Relaxed point defects in BaTiO3 (R3m)

Each is one defect in a periodic cell, named by the atoms that it adds and removes. Nearby atoms may have rearranged, and its site needn't be the most stable one. Unless it was free, the lattice is the bulk crystal's, which may come from another functional.

Nb in place of one Ti atom (Ba26NbO78Ti25, charge +1), loosely relaxed in r2SCAN:
130
Lattice="-2.84 11.4779 -4.6628 -8.5201 -1.6397 -9.3257 -5.6801 6.5588 9.3257" pbc="T T T"
O -9.918 4.113 -11.566
O -9.944 9.017 -11.569
Nb -11.362 9.836 -10.498
Ba -8.49 8.18 -9.309
O -8.525 3.261 -9.236
O -9.971 5.76 -9.227
O -11.363 8.186 -9.227
O -12.796 10.668 -9.226
O -9.929 10.666 -9.228
O -7.135 10.672 -9.228
O -14.2 13.088 -9.233
Ti -8.522 1.657 -8.261
Ti -11.361 6.504 -8.21
Ti -8.476 11.502 -8.211
Ba -8.514 4.922 -6.994
Ba -5.676 9.829 -7
O -8.527 0.002 -6.904
O -9.969 2.48 -6.901
O -7.079 2.475 -6.9
O -11.362 4.906 -6.912
O -5.679 4.891 -6.903
O -12.801 7.393 -6.901
O -9.919 7.393 -6.902
O -7.123 7.392 -6.903
Ba -11.359 9.836 -6.949
O -8.523 9.813 -6.903
O -12.756 12.31 -6.903
O -9.964 12.309 -6.902
Ti -11.362 3.274 -5.914
Ti -5.681 3.28 -5.919
Ti -8.52 8.195 -5.917
Ti -11.358 13.118 -5.918
Ba -11.36 6.56 -4.662
Ba -5.68 6.554 -4.669
Ba -14.194 11.471 -4.663
Ba -8.527 11.475 -4.664
O -5.684 1.604 -4.566
Ba -8.52 1.674 -4.644
O -9.916 4.118 -4.576
O -7.126 4.113 -4.573
O -4.237 4.11 -4.573
O -8.521 6.537 -4.574
O -12.754 9.032 -4.57
O -9.967 9.031 -4.568
O -7.083 9.028 -4.575
O -4.284 9.031 -4.572
O -11.36 11.449 -4.57
O -5.686 11.449 -4.572
O -15.592 13.946 -4.572
O -12.797 13.947 -4.574
O -9.918 13.951 -4.575
Ti -8.518 4.929 -3.587
Ti -2.838 4.911 -3.593
Ti -11.36 9.834 -3.576
Ti -5.7 9.826 -3.596
Ti -14.182 14.744 -3.596
Ba -11.354 3.284 -2.335
Ba -5.681 3.283 -2.335
Ba -14.198 8.197 -2.34
Ba -8.525 8.196 -2.335
Ba -2.841 8.166 -2.34
Ba -11.356 13.112 -2.336
Ba -5.711 13.131 -2.339
O -4.247 0.825 -2.247
O -2.842 3.245 -2.242
O -8.521 3.255 -2.244
O -12.759 5.75 -2.239
O -9.966 5.754 -2.241
O -7.076 5.754 -2.243
O -4.282 5.753 -2.242
O -11.363 8.171 -2.238
O -5.681 8.172 -2.241
O -12.805 10.671 -2.237
O -9.917 10.671 -2.238
O -7.127 10.671 -2.239
O -4.262 10.66 -2.244
O -14.199 13.091 -2.238
O -8.52 13.091 -2.241
O -12.755 15.588 -2.239
Ti -11.36 6.556 -1.254
Ti -5.683 6.554 -1.26
Ti -14.196 11.475 -1.259
Ti -8.527 11.471 -1.256
Ti -2.833 1.64 -1.25
Ba -8.519 4.919 -0.01
Ba -2.844 4.912 -0.01
Ba -11.358 9.837 -0.004
Ba -5.71 9.819 0.015
Ba -8.528 14.757 -0.008
O -4.288 2.47 0.089
O -1.401 2.473 0.092
O -11.36 4.89 0.094
O -5.679 4.896 0.087
O -12.81 7.394 0.096
O -9.919 7.392 0.091
O -7.125 7.392 0.089
O -4.23 7.4 0.097
O -8.52 9.812 0.09
O -12.754 12.311 0.093
O -9.959 12.307 0.092
O -7.066 12.315 0.098
O -11.358 14.726 0.091
Ti -5.689 3.282 1.071
Ti -8.523 8.195 1.077
Ti -11.351 13.107 1.078
Ti -5.727 13.143 1.116
Ba -11.336 6.57 2.323
Ba -5.687 6.556 2.328
Ba -8.522 11.469 2.33
O -7.124 4.112 2.42
O -4.234 4.118 2.422
O -8.523 6.531 2.421
O -9.966 9.028 2.423
O -7.074 9.032 2.42
O -5.677 11.455 2.423
O -9.906 13.949 2.423
O -7.111 13.945 2.415
O -8.514 16.366 2.423
Ti -8.516 4.912 3.404
Ti -5.678 9.837 3.41
Ti -8.525 14.759 3.414
Ba -8.512 8.199 4.655
O -8.516 13.09 4.749
O -7.076 5.75 4.754
O -4.28 5.751 4.75
O -5.679 8.173 4.751
O -7.12 10.668 4.753
Ti -5.677 6.558 5.731
O -7.129 7.387 7.088
Ba -5.678 6.556 9.303

O in place of one Ba atom (Ba11O37Ti12, charge +1, atomic moments summing to 0.9 μB), loosely relaxed in r2SCAN:
60
Lattice="-2.84 -8.1985 -4.6628 5.6801 -6.5588 4.6628 -5.6801 -6.5588 4.6628" pbc="T T T"
O 0.052 -11.588 -2.23
O -4.272 -9.064 -2.232
O -1.406 -9.061 -2.235
O -2.835 -6.583 -2.236
O -1.375 -4.098 -2.205
Ti -2.802 -8.211 -1.371
Ti -5.531 -13.036 -1.037
Ti -0.141 -13.016 -1.047
Ba 0.016 -9.813 0.026
Ba -2.804 -4.909 0.002
O -1.441 -2.477 0.049
O -5.655 -14.776 0.089
O -0.023 -14.792 0.111
O -7.078 -12.252 0.089
O -4.255 -12.314 0.057
O -1.42 -12.315 0.065
O 1.405 -12.256 0.095
O -2.835 -9.9 0.096
O -4.243 -7.375 0.06
O -1.389 -7.383 0.072
O 1.394 -7.371 0.089
O 0.011 -4.963 0.135
Ti 2.847 -11.558 1.048
Ti -0.011 -6.581 1.066
Ti -2.835 -11.34 1.278
Ba -2.843 -17.929 2.323
Ba 0.027 -13.109 2.318
O -5.668 -8.294 2.299
Ba 2.82 -8.236 2.338
Ba 0.008 -3.275 2.316
O -4.241 -15.561 2.416
O -1.44 -15.561 2.414
O -2.84 -13.153 2.407
Ba -5.7 -13.104 2.364
O -4.235 -10.684 2.391
O -1.435 -10.68 2.401
Ba -2.817 -8.191 2.352
O -0.007 -8.243 2.43
O -1.532 -5.764 2.426
O 1.55 -5.769 2.447
O -2.891 -3.403 2.42
O 1.364 -10.654 2.459
Ti -2.874 -14.767 3.39
Ti 0.071 -9.779 3.502
Ti -5.743 -9.726 3.466
Ba -0.019 -16.426 4.661
O -1.441 -13.924 4.746
Ba -2.873 -11.459 4.696
O -4.233 -9.048 4.71
O -1.459 -9.01 4.736
O 1.422 -9.018 4.723
Ba -0.003 -6.577 4.675
O -2.842 -16.439 4.765
O -0.009 -11.548 4.848
Ti 0.007 -13.266 5.594
Ti -2.925 -8.147 5.691
Ti 2.942 -8.11 5.755
O -1.103 -12.44 7.346
O 1.101 -12.436 7.339
O 0.002 -12.415 8.162
